Relaxed structures: Im-3m Na(100) on Fm-3m ScS(100)

4 cells of Na(100) on 5 of ScS(100), with [010] along [01-3]; the film is strained by −1.6% and −1.6% in the plane and +2.9% along its normal. The learned potential PET-MAD placed the film on the substrate, for up to three pairs of terminations. DFT then relaxed up to 6 Å on each side of the interface, with the rest of the substrate held and the rest of the film rigid, and the same atoms of each slab alone.

The interface (Na24S25Sc25), relaxed in r2SCAN+rVV10:
74
Lattice="3.6805 7.3609 0 -7.3609 3.6805 0 0 0 38.4" pbc="T T F"
S -1.841 1.835 7.173
S -5.521 5.516 7.173
S -1.84 5.516 7.173
S 1.84 5.516 7.173
S -1.84 9.196 7.173
Sc -3.681 3.675 7.478
Sc 0 3.675 7.478
Sc -3.681 7.355 7.478
Sc 0 7.355 7.478
Sc -3.681 11.036 7.478
Sc -1.839 1.836 9.858
S -3.682 3.676 9.94
S -0.001 3.676 9.94
Sc -5.52 5.517 9.858
Sc -1.839 5.517 9.858
Sc 1.841 5.517 9.858
S -3.682 7.356 9.94
S -0.001 7.356 9.94
Sc -1.839 9.197 9.858
S -3.682 11.037 9.94
Sc 0 0 12.484
S -1.84 1.84 12.484
Sc -3.681 3.68 12.484
Sc 0 3.681 12.484
S -5.521 5.521 12.484
S -1.84 5.521 12.484
S 1.84 5.521 12.484
Sc -3.681 7.361 12.484
Sc 0 7.361 12.484
S -1.84 9.201 12.484
S -7.357 3.687 15.044
S 0.005 3.683 15.045
S -3.674 7.366 15.044
S 0.003 7.365 15.046
S -3.676 3.685 15.06
Sc -1.838 1.842 15.156
Sc -5.513 5.528 15.161
Sc -1.833 5.522 15.159
Sc 1.845 5.525 15.161
Sc -1.838 9.209 15.158
Sc -0.011 0.015 17.521
Sc 0.025 3.678 17.522
Sc -3.661 7.389 17.519
Sc 0.001 7.354 17.525
Sc -3.67 3.691 17.553
S -1.839 1.846 17.791
S -5.504 5.531 17.801
S -1.828 5.523 17.797
S 1.847 5.527 17.811
S -1.833 9.219 17.796
Na -2.287 1.311 20.514
Na -1.153 5.09 20.512
Na -4.965 6.195 20.512
Na -2.355 9.802 20.512
Na 1.938 5.616 22.421
Na 0.073 1.937 22.813
Na -3.59 3.78 22.777
Na -1.747 7.457 22.792
Na -0.773 4.717 24.965
Na -4.512 6.596 24.959
Na 1.015 8.335 24.972
Na -2.712 10.216 24.966
Na 0.096 1.946 27.263
Na -3.585 3.787 27.263
Na 1.936 5.627 27.263
Na -1.744 7.467 27.263
Na -0.822 4.707 29.386
Na -4.503 6.547 29.386
Na 1.018 8.387 29.386
Na -2.663 10.227 29.386
Na 0.104 1.948 31.605
Na -3.576 3.788 31.605
Na 1.945 5.628 31.605
Na -1.736 7.469 31.605

The strained slab of Im-3m Na(100) alone (Na24), relaxed in r2SCAN+rVV10:
24
Lattice="3.6805 7.3609 0 -7.3609 3.6805 0 0 0 24" pbc="T T F"
Na -0.817 4.716 6.539
Na -4.497 6.556 6.539
Na 1.024 8.397 6.539
Na -2.657 10.237 6.539
Na 0.101 1.956 8.698
Na -3.579 3.796 8.698
Na 1.942 5.636 8.698
Na -1.739 7.477 8.698
Na -0.822 4.716 10.883
Na -4.502 6.556 10.883
Na 1.019 8.397 10.883
Na -2.662 10.237 10.883
Na 0.097 1.956 13.069
Na -3.584 3.796 13.069
Na 1.937 5.636 13.069
Na -1.743 7.477 13.069
Na -0.822 4.716 15.192
Na -4.502 6.556 15.192
Na 1.019 8.397 15.192
Na -2.662 10.237 15.192
Na 0.105 1.958 17.41
Na -3.575 3.798 17.41
Na 1.946 5.638 17.41
Na -1.735 7.478 17.41
